Relaxed structures from a DFT study of randomly placed Al atoms on Rh sites in Rh (Fm-3m); 12.0 per 100 lattice sites

They can include metastable forms, forms that only their symmetry keeps from distorting, and reference structures, such as a clean host or a free molecule. Many lattices were held, and may come from another functional. Learned potentials proposed many of the starting structures, and made any amorphous part.

A periodic cell (25 Al and 183 Rh atoms), relaxed in PBEsol with the lattice free:
208
Lattice="3.7718 -9.4697 9.4344 3.7675 -7.5784 -11.3222 13.1867 5.6792 0.0032" pbc="T T T"
Rh 5.633 -7.551 -9.457
Rh 16.919 -3.788 -9.457
Al 7.611 -5.71 -9.428
Rh 11.295 -5.725 -9.438
Rh 13.109 -3.767 -9.419
Rh 9.505 -3.742 -9.441
Rh 15.026 -1.922 -9.447
Al 5.634 -9.485 -7.675
Rh 3.775 -7.58 -7.563
Rh 11.291 -7.575 -7.561
Rh 5.665 -5.673 -7.596
Rh 16.965 -5.696 -7.551
Rh 7.555 -3.806 -7.563
Rh 9.394 -9.467 -7.541
Rh 7.521 -7.616 -7.53
Rh 9.437 -5.695 -7.542
Rh 13.187 -5.693 -7.542
Al 11.302 -3.861 -7.505
Rh 15.072 -3.792 -7.533
Rh 13.162 -1.907 -7.547
Rh 15.057 -0.001 -7.547
Rh 7.474 -9.517 -5.692
Rh 11.299 -9.456 -5.684
Al 5.635 -7.583 -5.711
Rh 9.393 -7.599 -5.655
Rh 13.184 -7.57 -5.661
Rh 3.796 -5.694 -5.657
Rh 7.497 -5.691 -5.68
Rh 15.085 -5.7 -5.662
Al 1.914 -3.809 -5.659
Rh 5.653 -3.785 -5.688
Rh 9.432 -3.786 -5.651
Rh 13.204 -3.808 -5.664
Rh 17 -3.797 -5.71
Rh 15.095 -1.882 -5.658
Rh 13.203 -0.016 -5.664
Al 5.647 -11.421 -5.607
Rh 9.401 -11.367 -5.646
Rh 16.957 -7.565 -5.638
Rh 11.3 -5.718 -5.637
Rh 7.543 -1.891 -5.629
Rh 11.308 -1.899 -5.644
Rh 7.547 -11.363 -3.755
Rh 11.307 -11.35 -3.78
Rh 15.083 -11.349 -3.805
Rh 9.408 -9.469 -3.779
Rh 13.182 -9.474 -3.78
Rh 16.959 -9.471 -3.776
Rh 3.814 -7.579 -3.783
Rh 7.515 -7.577 -3.819
Rh 11.301 -7.583 -3.757
Rh 15.064 -7.567 -3.784
Rh 18.843 -7.594 -3.755
Al 5.649 -5.679 -3.783
Rh 9.388 -5.696 -3.785
Rh 13.192 -5.682 -3.771
Rh 16.955 -5.678 -3.775
Rh 3.79 -3.792 -3.763
Rh 11.302 -3.789 -3.786
Rh 15.084 -3.796 -3.758
Rh 5.644 -1.879 -3.794
Rh 13.187 -1.908 -3.78
Rh 7.56 0.008 -3.802
Rh 11.319 -0.013 -3.771
Rh 15.095 -0.007 -3.777
Rh 13.226 1.896 -3.778
Rh 9.442 -13.253 -3.733
Rh 5.653 -9.482 -3.744
Rh 7.481 -3.78 -3.711
Rh 9.383 -1.915 -3.709
Rh 9.423 -15.124 -1.853
Al 15.083 -13.287 -1.942
Rh 7.531 -13.244 -1.876
Rh 5.652 -11.353 -1.883
Rh 9.448 -11.354 -1.883
Rh 13.2 -11.357 -1.892
Rh 16.913 -11.37 -1.912
Al 7.555 -9.473 -1.873
Rh 11.278 -9.465 -1.892
Al 18.807 -9.48 -1.877
Rh 15.076 -9.434 -1.9
Rh 5.651 -7.596 -1.866
Rh 9.415 -7.587 -1.885
Rh 13.206 -7.588 -1.885
Rh 16.945 -7.575 -1.886
Rh 3.781 -5.669 -1.905
Rh 7.506 -5.733 -1.889
Rh 11.323 -5.693 -1.888
Al 15.076 -5.693 -1.881
Al 9.477 -3.873 -1.938
Rh 1.901 -3.813 -1.893
Rh 13.188 -3.812 -1.883
Rh 16.949 -3.778 -1.882
Rh 3.77 -1.893 -1.885
Rh 15.069 -1.919 -1.866
Al 7.463 -1.834 -1.94
Rh 5.613 0.012 -1.894
Rh 13.201 -0.006 -1.884
Al 9.491 0.063 -1.929
Rh 11.318 1.904 -1.896
Rh 13.181 3.788 -1.874
Rh 11.313 -13.294 -1.842
Al 5.592 -3.794 -1.833
Rh 11.265 -1.898 -1.839
Rh 7.625 -3.707 -0.133
Rh 7.621 -0.067 -0.097
Rh 7.529 -15.171 -0.006
Al 9.38 -13.207 0.028
Rh 7.532 -11.36 0
Rh 11.345 -11.363 -0.002
Al 15.083 -11.261 0.004
Rh 5.625 -9.47 0.021
Rh 9.412 -9.489 0.019
Rh 13.187 -9.463 0.023
Rh 16.978 -9.455 0.006
Al 3.77 -7.562 0.011
Rh 7.531 -7.586 0.011
Rh 11.299 -7.573 0.016
Rh 15.056 -7.593 0.015
Rh 18.855 -7.562 0.001
Rh 5.672 -5.704 0.004
Rh 9.425 -5.693 0.017
Rh 13.19 -5.703 0.001
Rh 16.941 -5.688 0.007
Rh 3.751 -3.809 0.012
Rh 11.321 -3.802 0.018
Rh 15.061 -3.785 0.026
Rh 1.889 -1.896 0
Rh 5.668 -1.909 -0.022
Rh 13.178 -1.903 0.001
Rh 3.77 -0.006 0.003
Rh 11.313 -0.003 0.01
Rh 15.071 -0.03 -0.008
Rh 5.674 1.896 -0.014
Rh 9.428 1.879 0
Rh 13.184 1.899 0.005
Al 11.264 3.79 0.019
Al 9.488 -1.906 0.123
Rh 7.522 -13.269 1.899
Rh 5.662 -11.352 1.905
Rh 9.429 -11.367 1.877
Rh 13.194 -11.378 1.896
Rh 7.554 -9.476 1.895
Rh 11.327 -9.471 1.913
Rh 15.071 -9.467 1.935
Rh 5.642 -7.585 1.882
Rh 9.422 -7.582 1.914
Rh 13.191 -7.588 1.909
Rh 16.972 -7.578 1.88
Rh 3.77 -5.678 1.878
Rh 7.536 -5.67 1.879
Rh 11.28 -5.689 1.916
Rh 15.079 -5.692 1.887
Rh 1.879 -3.801 1.889
Rh 5.667 -3.783 1.853
Rh 9.417 -3.782 1.892
Rh 13.178 -3.808 1.913
Rh 16.942 -3.785 1.887
Rh 3.764 -1.891 1.881
Rh 7.529 -1.899 1.869
Rh 11.334 -1.898 1.911
Rh 15.072 -1.889 1.898
Rh 5.648 0 1.868
Rh 9.43 0.019 1.885
Rh 13.195 0.016 1.891
Rh 11.292 1.904 1.878
Rh 7.532 -3.8 3.747
Rh 7.514 -11.374 3.773
Rh 5.638 -9.483 3.762
Al 13.206 -9.491 3.786
Rh 9.423 -9.444 3.78
Rh 3.782 -7.557 3.774
Rh 7.519 -7.559 3.776
Rh 11.286 -7.554 3.794
Rh 15.085 -7.567 3.793
Rh 5.669 -5.683 3.764
Rh 9.437 -5.703 3.823
Rh 13.18 -5.655 3.809
Rh 16.959 -5.694 3.782
Rh 3.768 -3.791 3.768
Rh 11.308 -3.794 3.795
Rh 15.084 -3.775 3.76
Rh 9.411 -1.892 3.761
Rh 13.202 -1.898 3.812
Rh 11.312 -0.029 3.778
Rh 15.072 0.002 3.775
Rh 13.204 -7.58 5.648
Rh 11.292 -1.9 5.648
Rh 5.649 -11.353 5.669
Rh 7.509 -9.476 5.66
Rh 5.657 -7.582 5.663
Al 9.341 -7.62 5.65
Rh 3.794 -5.679 5.666
Rh 7.525 -5.652 5.67
Al 11.305 -5.674 5.685
Rh 15.098 -5.697 5.661
Rh 9.406 -3.781 5.653
Al 16.959 -3.782 5.662
Al 13.255 -3.731 5.667
Rh 15.102 -1.854 5.671
Rh 11.278 -7.589 7.502
Rh 9.418 -5.692 7.52
Rh 13.198 -5.687 7.521
Rh 15.086 -3.78 7.542
Rh 5.629 -9.462 7.554
Rh 3.777 -7.566 7.56
Rh 7.526 -7.568 7.565
Rh 16.951 -3.788 9.43

A periodic cell (25 Al and 183 Rh atoms), relaxed in PBEsol with the lattice free:
208
Lattice="3.7842 -7.5673 -11.3414 -11.3351 3.7784 -7.5514 7.5521 11.3296 -3.7716" pbc="T T T"
Rh -1.899 3.779 -20.781
Rh -0.001 5.686 -20.802
Rh -5.659 -1.912 -18.904
Rh -3.778 -0.016 -18.892
Rh -1.921 1.868 -18.918
Rh -3.776 3.774 -18.905
Rh -0.011 3.793 -18.897
Rh -1.88 5.652 -18.887
Rh 1.906 5.656 -18.888
Rh 0.008 7.547 -18.885
Al -0.088 1.882 -17.098
Rh -5.661 -3.783 -16.993
Rh -7.566 -1.937 -17.015
Rh -3.79 -1.894 -17.031
Rh -5.662 -0.014 -17.005
Rh -1.894 -0.016 -17.014
Rh -3.758 1.876 -16.979
Rh 3.766 1.884 -16.997
Rh -1.874 3.768 -16.992
Rh 5.65 3.812 -16.998
Rh 0.017 5.645 -16.991
Al 3.776 5.641 -17.014
Rh -3.797 5.68 -16.99
Rh 1.924 7.522 -16.983
Rh -1.883 7.552 -17.018
Rh 0.004 9.439 -16.987
Rh 1.784 3.652 -16.914
Rh 0.111 0.084 -15.223
Rh -3.756 -3.78 -15.118
Rh -0.009 -3.766 -15.098
Rh -5.658 -1.895 -15.118
Rh -1.875 -1.871 -15.128
Rh 1.901 -1.905 -15.11
Rh -7.543 -0.014 -15.127
Rh -3.765 -0.023 -15.111
Rh 3.791 0.005 -15.121
Rh -5.663 1.879 -15.101
Rh -1.89 1.894 -15.138
Rh 5.674 1.877 -15.136
Rh -3.773 3.778 -15.107
Rh 3.782 3.787 -15.108
Rh 7.56 3.766 -15.109
Al -0.065 3.868 -15.053
Rh -5.658 5.654 -15.093
Rh -1.901 5.688 -15.109
Rh 1.906 5.657 -15.12
Rh 5.658 5.675 -15.093
Rh 0.027 7.523 -15.098
Rh -3.77 7.585 -15.102
Rh 3.789 7.569 -15.093
Rh -1.879 9.426 -15.115
Rh 1.894 9.425 -15.109
Al 1.97 1.884 -15.02
Rh -0.001 1.892 -13.259
Rh -0.017 -5.678 -13.214
Rh -1.89 -3.779 -13.24
Rh 1.865 -3.804 -13.229
Rh -3.758 -1.901 -13.237
Al -0.008 -1.88 -13.246
Al 3.791 -1.908 -13.221
Rh -9.417 -0.004 -13.227
Rh -5.661 -0.015 -13.231
Rh -1.866 -0.009 -13.238
Rh 1.908 -0.046 -13.231
Rh 5.658 -0.027 -13.2
Rh -7.544 1.88 -13.227
Rh -3.779 1.881 -13.229
Rh 3.831 1.868 -13.226
Rh 7.542 1.896 -13.219
Rh -5.665 3.775 -13.219
Rh -1.911 3.765 -13.208
Rh 1.896 3.795 -13.243
Rh 5.674 3.761 -13.217
Al 9.399 3.763 -13.189
Rh -3.783 5.69 -13.246
Rh -0.009 5.686 -13.176
Rh 3.766 5.66 -13.224
Rh 7.538 5.685 -13.195
Al 1.889 7.543 -13.194
Rh 5.669 7.547 -13.186
Rh -5.67 7.574 -13.221
Rh -1.878 7.572 -13.21
Rh 0.004 9.434 -13.227
Rh 3.754 9.419 -13.202
Rh -3.785 9.46 -13.222
Rh -1.889 11.331 -13.218
Rh 3.776 -3.796 -11.364
Rh 0.02 0.017 -11.359
Rh -1.899 1.88 -11.352
Al 1.945 1.88 -11.401
Rh 0.014 3.728 -11.365
Rh 1.899 -5.685 -11.319
Rh -0.013 -3.772 -11.32
Rh -1.885 -1.897 -11.343
Rh 1.906 -1.899 -11.325
Rh 5.679 -1.912 -11.324
Rh -7.547 -0.019 -11.321
Rh -3.765 -0.01 -11.346
Rh 3.792 -0.005 -11.332
Rh -9.423 1.883 -11.334
Rh -5.642 1.869 -11.329
Rh 5.678 1.886 -11.301
Rh -7.547 3.779 -11.344
Rh -3.77 3.769 -11.321
Rh 3.763 3.773 -11.333
Rh 7.56 3.769 -11.328
Al 5.611 5.614 -11.322
Rh -5.675 5.659 -11.348
Rh -1.885 5.661 -11.343
Rh 1.87 5.651 -11.291
Rh 9.438 5.659 -11.33
Rh -3.775 7.541 -11.318
Rh -0.005 7.564 -11.291
Rh 3.784 7.559 -11.314
Al 7.615 7.607 -11.325
Rh -5.671 9.455 -11.319
Rh -1.899 9.455 -11.325
Rh 1.877 9.457 -11.339
Rh -3.806 11.338 -11.329
Rh 0.016 11.317 -11.325
Rh -1.897 13.193 -11.33
Rh 1.897 -3.784 -9.453
Rh 0.013 -1.871 -9.453
Rh -5.654 -0.001 -9.46
Rh -1.905 -0.029 -9.453
Rh 1.883 0.008 -9.481
Rh -5.658 3.777 -9.452
Al -0.055 5.648 -9.487
Rh -3.772 5.659 -9.458
Rh 7.545 5.658 -9.492
Rh 3.792 -1.895 -9.445
Rh 5.682 -0.013 -9.438
Al -0.064 1.812 -9.446
Rh -7.547 1.901 -9.439
Al -3.744 1.887 -9.447
Rh 3.773 1.867 -9.423
Rh 1.821 3.718 -9.419
Rh -9.44 3.751 -9.449
Rh -1.852 3.77 -9.43
Rh 5.649 3.771 -9.431
Rh -7.558 5.649 -9.439
Rh 3.758 5.641 -9.422
Rh -5.67 7.533 -9.442
Rh 5.653 7.531 -9.435
Rh -1.901 7.568 -9.419
Al 1.949 7.593 -9.418
Rh -0.007 9.435 -9.441
Rh -3.788 9.457 -9.425
Rh 3.767 9.458 -9.431
Rh -1.887 11.341 -9.433
Rh 1.888 11.339 -9.424
Rh -0.006 13.238 -9.444
Rh 1.925 -1.884 -7.56
Rh -3.776 -0.015 -7.555
Al 3.78 -0.013 -7.552
Rh -5.663 1.864 -7.566
Rh -1.875 1.889 -7.553
Al -11.29 3.739 -7.623
Rh -3.769 3.77 -7.572
Rh 3.753 3.753 -7.566
Rh -1.886 5.627 -7.574
Rh 1.848 5.637 -7.575
Rh -5.66 5.659 -7.551
Rh 0.036 7.534 -7.587
Al 7.632 7.493 -7.614
Al 5.607 9.506 -7.597
Rh -1.885 -1.889 -7.533
Rh 0.01 0.002 -7.549
Rh 1.899 1.877 -7.538
Al -7.561 3.772 -7.549
Rh 5.683 5.686 -7.542
Rh -3.766 7.556 -7.545
Rh 3.809 7.575 -7.524
Rh -1.912 9.42 -7.522
Rh 1.893 9.462 -7.544
Rh -0.033 11.314 -7.521
Rh 3.761 11.356 -7.548
Al 0.005 3.761 -7.448
Rh 7.47 9.325 -5.769
Rh -1.881 0.013 -5.672
Rh 1.891 -0.02 -5.656
Al -3.778 1.912 -5.659
Rh 0.002 1.864 -5.655
Rh 3.785 1.887 -5.653
Rh -5.673 3.781 -5.682
Rh -1.897 3.794 -5.651
Rh 3.779 5.637 -5.662
Rh -3.794 5.672 -5.669
Rh 0.022 5.657 -5.651
Al -1.816 7.474 -5.741
Rh 1.898 7.538 -5.688
Rh -0.008 -1.907 -5.641
Rh 1.904 3.745 -5.622
Al 5.597 7.525 -5.578
Rh 3.775 9.447 -5.646
Rh 5.654 11.328 -5.648
Rh -0.015 -0.015 -3.758
Rh -5.689 1.897 -3.798
Rh -1.9 1.887 -3.778
Al 1.878 1.868 -3.775
Rh -0.005 3.775 -3.776
Rh 3.783 3.772 -3.756
Rh 1.897 5.657 -3.764
Rh 3.744 7.552 -3.771
Rh 5.673 9.478 -3.753
Rh 0.009 1.882 -1.881
Rh 1.888 3.761 -1.884
Rh 3.762 5.656 -1.902

A periodic cell (25 Al and 183 Rh atoms), relaxed in PBEsol with the lattice free:
208
Lattice="0.0091 7.5495 11.3232 -0.0051 -11.3408 7.5596 15.1098 0.0103 0.0052" pbc="T T T"
Rh 3.789 0.006 0.021
Rh 11.322 0.009 0.003
Rh 3.79 -1.887 1.88
Rh 15.099 -1.853 1.879
Al 7.51 -1.845 1.899
Al 11.401 -1.836 1.902
Rh 1.866 0 1.887
Rh 5.705 0.018 1.898
Rh 9.452 0.029 1.889
Rh 13.216 0.031 1.896
Al 0.063 -3.745 3.659
Rh 9.446 -1.915 3.723
Rh 5.671 -5.667 3.781
Rh 9.449 -5.676 3.796
Rh 3.753 -3.802 3.771
Rh 7.563 -3.769 3.77
Rh 11.342 -3.756 3.769
Rh 1.894 -1.896 3.771
Rh 5.652 -1.89 3.792
Rh 13.245 -1.883 3.794
Rh 0.001 -0.013 3.782
Rh 3.794 0 3.769
Rh 7.559 0.014 3.761
Rh 11.34 0.009 3.781
Rh 1.904 1.897 3.807
Rh 5.665 1.885 3.783
Rh 9.453 1.896 3.789
Rh 13.219 1.894 3.783
Rh 13.367 -3.843 5.541
Rh 1.82 -3.777 5.632
Rh 9.451 -3.771 5.636
Rh 7.577 -1.885 5.639
Rh 11.355 -1.89 5.648
Rh 1.846 -7.565 5.706
Rh 5.666 -7.537 5.691
Rh 9.45 -7.548 5.692
Rh 13.235 -7.538 5.672
Al 0.048 -5.678 5.699
Rh 3.754 -5.672 5.678
Rh 7.538 -5.669 5.689
Rh 11.367 -5.667 5.674
Rh 5.64 -3.784 5.657
Rh 3.758 -1.886 5.683
Al 15.107 -1.818 5.726
Rh 1.897 -0.007 5.662
Rh 5.666 -0.007 5.671
Rh 9.462 -0.003 5.656
Rh 13.22 0.021 5.677
Rh 3.788 1.915 5.666
Rh 7.566 1.88 5.67
Rh 11.325 1.898 5.684
Rh 15.091 1.878 5.659
Rh 1.903 3.759 5.691
Rh 9.452 3.785 5.669
Rh 13.237 3.78 5.679
Rh 0.01 -11.317 7.547
Rh 3.757 -7.553 7.536
Rh 13.254 -5.667 7.531
Al 7.557 -3.718 7.485
Rh 1.891 -1.875 7.527
Rh 5.67 -1.884 7.519
Rh 13.204 -1.912 7.536
Rh 3.78 0.014 7.55
Al 1.888 1.838 7.499
Rh 7.531 3.772 7.543
Rh 11.335 3.783 7.547
Rh 7.552 -11.322 7.562
Rh 1.889 -9.449 7.566
Rh 5.654 -9.448 7.558
Rh 9.441 -9.432 7.553
Rh 13.208 -9.44 7.572
Al 15.063 -7.626 7.576
Rh 7.547 -7.531 7.591
Rh 11.352 -7.531 7.568
Rh 1.879 -5.667 7.577
Rh 5.68 -5.667 7.597
Rh 9.435 -5.643 7.551
Rh 0.007 -3.794 7.583
Rh 3.797 -3.773 7.571
Rh 11.334 -3.776 7.55
Rh 9.449 -1.884 7.555
Rh 7.56 -0.011 7.557
Al 11.324 -0.002 7.554
Rh 15.1 0.042 7.599
Rh 5.672 1.886 7.551
Rh 9.445 1.89 7.555
Rh 13.222 1.9 7.556
Rh 0.028 3.736 7.573
Al 3.846 3.836 7.555
Rh 0.033 -9.43 9.44
Rh 0.037 -5.719 9.441
Al 11.349 -5.675 9.431
Rh 1.887 -3.789 9.442
Rh 5.701 -3.797 9.429
Rh 9.453 -3.779 9.427
Rh 13.219 -3.777 9.444
Al 3.783 -1.903 9.427
Rh 7.544 -1.904 9.44
Rh 15.109 -1.879 9.44
Rh 1.877 -0.009 9.44
Rh 5.674 -0.01 9.434
Rh 9.433 -0.013 9.444
Rh 13.185 -0.027 9.429
Rh 3.764 1.884 9.415
Rh 7.556 1.895 9.447
Rh 11.338 1.884 9.436
Rh 1.912 3.76 9.399
Rh 5.669 3.773 9.445
Rh 13.214 3.781 9.449
Rh 0.02 5.653 9.431
Rh 3.793 5.679 9.44
Rh 11.329 5.67 9.447
Rh 3.767 -9.467 9.454
Rh 7.543 -9.442 9.456
Rh 11.345 -9.426 9.463
Al 1.957 -7.611 9.46
Al 5.594 -7.614 9.451
Rh 9.427 -7.574 9.451
Rh 13.235 -7.564 9.473
Al 7.595 -5.661 9.487
Rh 3.766 -5.637 9.478
Rh 11.329 -1.922 9.457
Al 15.071 1.888 9.496
Rh 9.439 3.78 9.459
Rh 7.561 5.667 9.459
Rh 7.553 -7.548 11.33
Rh 11.321 -7.542 11.328
Rh 15.103 -7.537 11.341
Rh 5.659 -5.705 11.308
Rh 9.447 -5.661 11.343
Rh 13.231 -5.673 11.335
Rh 3.794 -3.761 11.349
Rh 7.558 -3.776 11.332
Rh 15.108 -3.775 11.345
Rh 1.885 -1.894 11.333
Rh 5.673 -1.891 11.319
Al 9.44 -1.89 11.338
Al 13.228 -1.904 11.333
Rh 3.782 -0.003 11.318
Rh 7.545 -0.009 11.335
Rh 11.328 0.004 11.306
Rh 15.103 -0.018 11.318
Rh 1.907 1.892 11.3
Rh 5.657 1.892 11.34
Rh 9.436 1.875 11.31
Rh 13.223 1.876 11.333
Rh 3.799 3.77 11.287
Rh 15.099 3.782 11.342
Rh 1.905 5.666 11.32
Rh 5.672 5.674 11.34
Rh 13.228 5.68 11.325
Rh 3.761 -7.543 11.369
Al 1.881 -5.622 11.413
Rh 11.331 -3.792 11.356
Rh 7.585 3.788 11.361
Rh 11.313 3.789 11.366
Rh 9.456 5.651 11.385
Rh 5.667 -7.556 13.218
Rh 0.004 -5.673 13.242
Rh 3.793 -5.661 13.248
Rh 7.538 -5.659 13.215
Rh 11.334 -5.657 13.225
Rh 1.901 -3.762 13.229
Rh 5.676 -3.77 13.221
Rh 9.448 -3.786 13.223
Rh 13.196 -3.78 13.213
Rh 3.779 -1.857 13.217
Rh 7.571 -1.883 13.225
Rh 11.318 -1.887 13.225
Rh 15.085 -1.897 13.226
Al 1.837 -0.006 13.17
Rh 5.657 -0.01 13.223
Rh 9.448 0.004 13.227
Rh 13.221 -0.036 13.19
Rh 3.766 1.847 13.228
Rh 7.529 1.876 13.214
Rh 11.323 1.876 13.2
Rh 15.11 1.892 13.192
Al 9.447 3.684 13.226
Rh 1.919 3.761 13.192
Rh 5.682 3.776 13.215
Rh 13.231 3.756 13.213
Al 13.137 1.813 15.031
Rh 1.875 -5.685 15.108
Rh 5.709 -5.651 15.126
Rh 9.434 -5.674 15.117
Rh 13.192 -5.668 15.13
Rh 3.766 -3.77 15.114
Rh 7.583 -3.769 15.122
Al 11.339 -3.782 15.122
Rh 15.091 -3.779 15.098
Rh 1.908 -1.854 15.099
Rh 5.663 -1.897 15.11
Rh 9.427 -1.916 15.111
Rh 13.24 -1.89 15.106
Rh 7.537 -0.006 15.116
Rh 11.302 -0.04 15.107
Rh 15.103 0.024 15.136
Rh 1.894 1.868 15.09
Al 3.798 0.001 15.176
Al 1.893 -3.764 16.984
Rh 5.658 -3.79 16.994
Rh 9.46 -3.792 17.01
Rh 13.232 -3.781 17.015
Rh 3.797 -1.909 17.009
Rh 7.558 -1.889 16.998
Rh 11.338 -1.905 16.988
Rh 15.098 -1.902 16.978

A periodic cell (208 Rh atoms), relaxed in PBEsol with the lattice free:
208
Lattice="3.7784 -9.4354 9.4332 3.7753 -7.5524 -11.3226 13.2184 5.662 0.0032" pbc="T T T"
Rh 5.664 -7.552 -9.435
Rh 7.552 -5.665 -9.435
Rh 11.329 -5.665 -9.434
Rh 9.441 -3.777 -9.434
Rh 13.217 -3.777 -9.433
Rh 16.994 -3.778 -9.433
Rh 15.105 -1.89 -9.433
Rh 5.664 -9.439 -7.549
Rh 9.441 -9.439 -7.548
Rh 3.776 -7.552 -7.549
Rh 7.553 -7.552 -7.548
Rh 11.329 -7.552 -7.547
Rh 5.664 -5.664 -7.548
Rh 9.441 -5.664 -7.547
Rh 13.218 -5.664 -7.547
Rh 16.994 -5.665 -7.546
Rh 7.553 -3.777 -7.547
Rh 11.329 -3.777 -7.547
Rh 15.106 -3.777 -7.546
Rh 13.217 -1.89 -7.546
Rh 15.106 -0.002 -7.545
Rh 5.664 -11.326 -5.662
Rh 9.441 -11.326 -5.662
Rh 7.553 -9.439 -5.662
Rh 11.33 -9.439 -5.661
Rh 5.664 -7.551 -5.662
Rh 9.441 -7.551 -5.661
Rh 13.218 -7.552 -5.66
Rh 16.995 -7.551 -5.66
Rh 3.776 -5.664 -5.661
Rh 7.553 -5.664 -5.661
Rh 11.329 -5.664 -5.66
Rh 15.106 -5.664 -5.66
Rh 1.888 -3.776 -5.661
Rh 5.664 -3.776 -5.661
Rh 9.441 -3.777 -5.66
Rh 13.218 -3.777 -5.659
Rh 16.995 -3.777 -5.659
Rh 7.553 -1.889 -5.66
Rh 11.329 -1.889 -5.659
Rh 15.106 -1.889 -5.659
Rh 13.218 -0.001 -5.659
Rh 9.442 -13.213 -3.775
Rh 7.553 -11.326 -3.775
Rh 11.33 -11.326 -3.774
Rh 15.107 -11.326 -3.774
Rh 5.665 -9.438 -3.775
Rh 9.442 -9.438 -3.774
Rh 13.218 -9.439 -3.774
Rh 16.995 -9.439 -3.773
Rh 3.776 -7.551 -3.775
Rh 7.553 -7.551 -3.774
Rh 11.33 -7.551 -3.774
Rh 15.107 -7.551 -3.773
Rh 18.883 -7.551 -3.773
Rh 5.665 -5.663 -3.774
Rh 9.441 -5.663 -3.774
Rh 13.218 -5.664 -3.773
Rh 16.995 -5.664 -3.772
Rh 3.776 -3.776 -3.774
Rh 7.553 -3.776 -3.774
Rh 11.33 -3.776 -3.773
Rh 15.106 -3.776 -3.772
Rh 5.665 -1.888 -3.774
Rh 9.441 -1.889 -3.773
Rh 13.218 -1.889 -3.772
Rh 7.553 -0.001 -3.773
Rh 11.33 -0.001 -3.772
Rh 15.106 -0.001 -3.772
Rh 13.218 1.886 -3.771
Rh 9.442 -15.1 -1.889
Rh 7.554 -13.213 -1.889
Rh 11.33 -13.213 -1.888
Rh 15.107 -13.213 -1.887
Rh 5.665 -11.325 -1.889
Rh 9.442 -11.325 -1.888
Rh 13.219 -11.326 -1.887
Rh 16.995 -11.326 -1.887
Rh 7.553 -9.438 -1.888
Rh 11.33 -9.438 -1.887
Rh 15.107 -9.438 -1.887
Rh 18.884 -9.438 -1.886
Rh 5.665 -7.551 -1.888
Rh 9.442 -7.551 -1.887
Rh 13.219 -7.551 -1.887
Rh 16.995 -7.551 -1.886
Rh 3.777 -5.663 -1.887
Rh 7.553 -5.663 -1.887
Rh 11.33 -5.663 -1.886
Rh 15.107 -5.663 -1.886
Rh 1.888 -3.775 -1.888
Rh 5.665 -3.775 -1.887
Rh 9.442 -3.776 -1.886
Rh 13.218 -3.776 -1.886
Rh 16.995 -3.776 -1.885
Rh 3.776 -1.888 -1.887
Rh 7.553 -1.888 -1.886
Rh 11.33 -1.888 -1.886
Rh 15.107 -1.888 -1.885
Rh 5.665 -0.001 -1.886
Rh 9.442 -0.001 -1.886
Rh 13.218 -0.001 -1.885
Rh 11.33 1.887 -1.885
Rh 13.218 3.774 -1.884
Rh 7.554 -15.1 -0.002
Rh 9.442 -13.213 -0.001
Rh 7.554 -11.325 -0.001
Rh 11.331 -11.325 -0.001
Rh 15.107 -11.325 0
Rh 5.665 -9.437 -0.001
Rh 9.442 -9.438 -0.001
Rh 13.219 -9.438 0
Rh 16.996 -9.438 0
Rh 3.777 -7.55 -0.001
Rh 7.554 -7.55 0
Rh 11.33 -7.55 0
Rh 15.107 -7.55 0.001
Rh 18.884 -7.55 0.001
Rh 5.665 -5.662 0
Rh 9.442 -5.663 0
Rh 13.219 -5.663 0.001
Rh 16.996 -5.663 0.001
Rh 3.777 -3.775 0
Rh 7.554 -3.775 0
Rh 11.33 -3.775 0.001
Rh 15.107 -3.775 0.001
Rh 1.889 -1.888 0
Rh 5.665 -1.888 0
Rh 9.442 -1.888 0.001
Rh 13.219 -1.888 0.002
Rh 0 0 0
Rh 3.777 0 0
Rh 7.553 0 0.001
Rh 11.33 0 0.002
Rh 15.107 0 0.002
Rh 5.665 1.887 0.001
Rh 9.442 1.887 0.002
Rh 13.219 1.887 0.003
Rh 11.33 3.775 0.003
Rh 7.554 -13.212 1.885
Rh 5.666 -11.324 1.885
Rh 9.442 -11.325 1.886
Rh 13.219 -11.325 1.886
Rh 7.554 -9.437 1.886
Rh 11.331 -9.437 1.887
Rh 15.107 -9.437 1.887
Rh 16.996 -7.55 1.888
Rh 5.666 -7.55 1.886
Rh 9.442 -7.55 1.887
Rh 13.219 -7.55 1.887
Rh 3.777 -5.662 1.886
Rh 7.554 -5.662 1.887
Rh 11.331 -5.662 1.887
Rh 15.107 -5.662 1.888
Rh 1.889 -3.775 1.886
Rh 5.665 -3.775 1.887
Rh 9.442 -3.775 1.888
Rh 13.219 -3.775 1.888
Rh 16.996 -3.775 1.889
Rh 3.777 -1.887 1.887
Rh 7.554 -1.887 1.888
Rh 11.33 -1.887 1.888
Rh 15.107 -1.888 1.889
Rh 5.665 0 1.888
Rh 9.442 0 1.888
Rh 13.219 0 1.889
Rh 11.33 1.887 1.889
Rh 7.554 -11.324 3.773
Rh 5.666 -9.437 3.773
Rh 9.443 -9.437 3.773
Rh 13.219 -9.437 3.774
Rh 3.777 -7.549 3.773
Rh 7.554 -7.549 3.773
Rh 11.331 -7.549 3.774
Rh 15.108 -7.55 3.775
Rh 5.666 -5.662 3.773
Rh 9.443 -5.662 3.774
Rh 13.219 -5.662 3.775
Rh 16.996 -5.662 3.775
Rh 3.777 -3.774 3.774
Rh 7.554 -3.774 3.774
Rh 11.331 -3.774 3.775
Rh 15.108 -3.775 3.775
Rh 9.442 -1.887 3.775
Rh 13.219 -1.887 3.775
Rh 11.331 0.001 3.776
Rh 15.108 0 3.776
Rh 5.666 -11.324 5.659
Rh 7.555 -9.436 5.66
Rh 5.666 -7.549 5.66
Rh 9.443 -7.549 5.661
Rh 13.22 -7.549 5.661
Rh 3.778 -5.661 5.66
Rh 7.554 -5.662 5.661
Rh 11.331 -5.662 5.661
Rh 15.108 -5.662 5.662
Rh 9.443 -3.774 5.661
Rh 13.219 -3.774 5.662
Rh 16.996 -3.774 5.663
Rh 11.331 -1.887 5.662
Rh 15.108 -1.887 5.663
Rh 5.667 -9.436 7.546
Rh 3.778 -7.548 7.547
Rh 7.555 -7.549 7.547
Rh 11.332 -7.549 7.548
Rh 9.443 -5.661 7.548
Rh 13.22 -5.661 7.549
Rh 15.108 -3.774 7.549
